Relaxed surfaces of Rh3V (Pm-3m)

Miller indices refer to the conventional cell with roughly a = 3.8 Å. A slab's termination, or an adsorbate's site, needn't be the most stable one. Unless it was free, the lattice is the bulk crystal's, which may come from another functional.

A (111) slab (21 Rh and 7 V atoms), relaxed in r2SCAN:
28
Lattice="5.3371 0 0 2.6685 4.622 0 0 0 27.6331" pbc="T T F"
Rh 1.356 0.783 7.315
Rh 3.981 0.783 7.315
Rh 2.669 3.056 7.315
V 5.337 3.081 7.467
V 2.669 1.541 9.305
Rh 5.337 1.54 9.471
Rh 4.003 3.852 9.471
Rh 6.672 3.852 9.471
Rh 2.669 0.002 11.638
Rh 1.336 2.31 11.638
Rh 4.001 2.31 11.638
V 0 0 11.678
Rh 1.334 0.77 13.817
Rh 4.003 0.77 13.817
Rh 2.669 3.081 13.817
V 5.337 3.081 13.817
V 2.669 1.541 15.955
Rh 5.337 1.539 15.995
Rh 4.001 3.853 15.995
Rh 6.673 3.853 15.995
Rh 2.669 0 18.162
Rh 1.335 2.311 18.162
Rh 4.003 2.311 18.162
V 0 0 18.328
V 5.337 3.081 20.166
Rh 1.312 0.758 20.318
Rh 4.025 0.758 20.318
Rh 2.669 3.107 20.318

A (221) slab (54 Rh and 18 V atoms), relaxed in r2SCAN:
72
Lattice="5.3371 0 0 0 16.0112 0 0 0 25.8816" pbc="T T F"
Rh 1.38 1.334 7.425
Rh 3.957 1.334 7.425
Rh 2.669 7.023 7.969
Rh 0 15.126 7.984
V 2.669 15.27 8.112
V 0 7.002 8.153
Rh 1.36 4.843 8.56
Rh 3.977 4.843 8.56
Rh 1.31 12.944 8.57
Rh 4.027 12.944 8.57
V 2.669 2.622 9.164
Rh 2.669 10.664 9.216
Rh 0 2.664 9.273
V 0 10.737 9.291
Rh 1.328 8.471 9.676
Rh 4.009 8.471 9.676
Rh 1.327 0.445 9.86
Rh 4.01 0.445 9.86
V 2.669 6.166 10.261
V 0 14.183 10.312
Rh 0 6.222 10.385
Rh 2.669 14.245 10.455
Rh 1.328 12.009 11.04
Rh 4.009 12.009 11.04
Rh 1.332 3.997 11.105
Rh 4.005 3.997 11.105
Rh 0 9.775 11.621
V 2.669 9.795 11.645
V 0 1.832 11.745
Rh 2.669 1.777 11.719
Rh 1.326 7.552 12.286
Rh 4.011 7.552 12.286
Rh 1.337 15.575 12.358
Rh 4 15.575 12.358
V 0 5.337 12.941
Rh 2.669 5.337 12.941
Rh 0 13.343 12.941
V 2.669 13.343 12.941
Rh 1.337 11.11 13.524
Rh 4 11.11 13.524
Rh 1.326 3.122 13.596
Rh 4.011 3.122 13.596
V 0 8.842 14.137
V 2.669 0.879 14.237
Rh 2.669 8.897 14.162
Rh 0 0.899 14.261
Rh 1.332 6.677 14.777
Rh 4.005 6.677 14.777
Rh 1.328 14.676 14.842
Rh 4.009 14.676 14.842
Rh 2.669 12.44 15.427
Rh 0 4.453 15.497
V 2.669 4.508 15.621
V 0 12.502 15.569
Rh 1.327 10.229 16.021
Rh 4.01 10.229 16.021
Rh 1.328 2.203 16.206
Rh 4.009 2.203 16.206
Rh 0 8.01 16.608
V 0 15.948 16.59
Rh 2.669 0.01 16.665
V 2.669 8.052 16.717
Rh 1.36 5.831 17.322
Rh 3.977 5.831 17.322
Rh 1.31 13.741 17.312
Rh 4.027 13.741 17.312
V 0 3.672 17.728
V 2.669 11.415 17.77
Rh 2.669 3.651 17.912
Rh 0 11.559 17.897
Rh 1.38 9.34 18.457
Rh 3.957 9.34 18.457

A (110) slab (36 Rh and 12 V atoms), relaxed in r2SCAN:
48
Lattice="5.3371 0 0 0 7.5477 0 0 0 30.5712" pbc="T T F"
Rh 1.283 5.661 7.415
Rh 4.054 5.661 7.415
Rh 2.669 0.014 8.697
Rh 2.669 3.76 8.697
V 0 3.92 8.739
V 0 7.402 8.739
Rh 1.326 1.887 9.887
Rh 4.011 1.887 9.887
Rh 1.336 5.661 9.971
Rh 4.001 5.661 9.971
Rh 0 0.012 11.28
V 2.669 0.074 11.269
V 2.669 3.699 11.269
Rh 0 3.762 11.28
Rh 1.333 1.887 12.613
Rh 4.004 1.887 12.613
Rh 1.339 5.661 12.626
Rh 3.998 5.661 12.626
V 0 3.817 13.963
Rh 2.669 3.779 13.957
V 0 7.504 13.963
Rh 2.669 7.542 13.957
Rh 1.334 1.887 15.273
Rh 4.003 1.887 15.273
Rh 1.334 5.661 15.298
Rh 4.003 5.661 15.298
Rh 0 0.006 16.614
V 2.669 0.043 16.608
V 2.669 3.73 16.608
Rh 0 3.768 16.614
Rh 1.33 1.887 17.945
Rh 4.007 1.887 17.945
Rh 1.335 5.661 17.958
Rh 4.002 5.661 17.958
V 0 3.848 19.302
Rh 2.669 3.786 19.291
V 0 7.473 19.302
Rh 2.669 7.536 19.291
Rh 1.332 1.887 20.6
Rh 4.005 1.887 20.6
Rh 1.343 5.661 20.684
Rh 3.994 5.661 20.684
V 2.669 0.146 21.833
V 2.669 3.628 21.833
Rh 0 3.788 21.875
Rh 0 7.533 21.875
Rh 1.386 1.887 23.156
Rh 3.951 1.887 23.156

A (211) slab (42 Rh and 14 V atoms), relaxed in r2SCAN:
56
Lattice="5.3371 0 0 0 13.0731 0 0 0 25.3447" pbc="T T F"
Rh 0 10.432 7.443
V 2.669 10.982 7.601
Rh 1.335 13.027 8.071
Rh 4.002 13.027 8.071
Rh 1.333 6.673 8.171
Rh 4.004 6.673 8.171
Rh 2.669 8.831 8.702
Rh 2.669 2.1 8.82
V 0 8.638 8.895
V 0 2.173 8.993
Rh 1.311 4.339 9.575
Rh 4.026 4.339 9.575
Rh 1.337 10.944 9.669
Rh 4 10.944 9.669
V 2.669 0.019 10.235
V 2.669 6.527 10.301
Rh 0 0.026 10.383
Rh 0 6.496 10.387
Rh 1.346 2.186 11.121
Rh 3.991 2.186 11.121
Rh 1.332 8.718 11.144
Rh 4.005 8.718 11.144
V 0 4.363 11.796
Rh 2.669 4.373 11.9
V 0 10.886 11.952
Rh 2.669 10.874 11.959
Rh 1.334 0 12.672
Rh 4.003 0 12.672
Rh 1.334 6.537 12.672
Rh 4.003 6.537 12.672
Rh 0 2.199 13.386
V 2.669 2.187 13.393
Rh 0 8.7 13.445
V 2.669 8.71 13.549
Rh 1.337 4.355 14.201
Rh 4.001 4.355 14.201
Rh 1.323 10.887 14.224
Rh 4.015 10.887 14.224
V 0 6.546 15.044
Rh 2.669 6.577 14.958
Rh 2.669 13.047 14.962
V 0 13.054 15.11
Rh 1.332 2.129 15.676
Rh 4.005 2.129 15.676
Rh 1.357 8.734 15.77
Rh 3.98 8.734 15.77
V 2.669 4.435 16.45
V 2.669 10.9 16.352
Rh 0 10.973 16.525
Rh 0 4.242 16.643
Rh 1.335 6.4 17.174
Rh 4.002 6.4 17.174
Rh 1.333 0.046 17.273
Rh 4.004 0.046 17.273
V 0 2.091 17.744
Rh 2.669 2.641 17.901
